Relaxed point defects in K2NaGaAs2 (Ibam)

Each is one defect in a periodic cell, named by the atoms that it adds and removes. Nearby atoms may have rearranged, and its site needn't be the most stable one. Unless it was free, the lattice is the bulk crystal's, which may come from another functional.

One Ga vacancy (As20Ga9K20Na10, net moment 3 μB), relaxed in r2SCAN+rVV10:
59
Lattice="-3.3383 7.3668 -9.8007 -6.6766 0 -19.6014 -6.6766 -14.7335 13.0676" pbc="T T T"
As -11.372 1.412 -22.873
K -8.289 2.563 -22.891
As -8.023 5.956 -22.874
Ga -10.015 0.01 -21.235
As -11.364 -1.395 -19.597
As -8.658 1.412 -19.597
K -8.386 4.806 -19.604
Ga -10.013 0.013 -17.963
Na -6.66 0.004 -17.964
K -11.752 -2.537 -16.344
As -8.666 -1.401 -16.336
K -8.292 2.551 -16.316
Ga -10.025 0 -14.699
Na -6.703 -0.027 -14.676
K -11.669 -4.901 -13.126
K -8.305 -2.561 -13.065
As -8.669 1.395 -13.059
As -5.328 5.972 -13.072
K -5.074 2.551 -13.012
Ga -13.349 -7.371 -11.469
Na -9.987 -7.34 -11.409
Na -6.677 -0.017 -11.434
As -11.999 -5.969 -9.806
K -8.403 -4.803 -9.778
As -8.668 -1.411 -9.795
As -4.685 1.395 -9.809
K -4.942 4.833 -9.802
K -11.607 -9.932 -9.733
Ga -13.345 -7.378 -8.178
Na -10.011 -7.363 -8.163
Na -6.65 -0.027 -8.192
Ga -3.328 0 -8.169
K -5.061 2.551 -6.553
K -11.699 -12.268 -6.475
As -11.988 -8.779 -6.531
As -8.036 -5.948 -6.528
K -8.332 -2.472 -6.481
As -4.687 -1.401 -6.532
Na -10.015 -7.364 -4.9
Na -6.694 0.004 -4.904
Ga -3.34 0.013 -4.906
K -11.616 -9.903 -3.258
As -8.042 -8.779 -3.27
K -8.418 -4.831 -3.251
K -5.073 -2.534 -3.265
As -11.415 -13.309 -3.181
Na -10.019 -7.363 -1.637
Ga -6.685 -7.378 -1.623
K -8.423 -9.932 -0.068
K -4.941 -4.816 -0.055
As -8.031 -5.969 0.006
Na -10.043 -7.34 1.609
Ga -6.681 -7.371 1.668
As -8.083 -8.796 3.184
As -5.277 -5.942 3.181
K -8.273 -12.198 3.251
As -8.655 -13.315 6.528
K -8.36 -9.839 6.481
As -5.27 -8.796 6.616
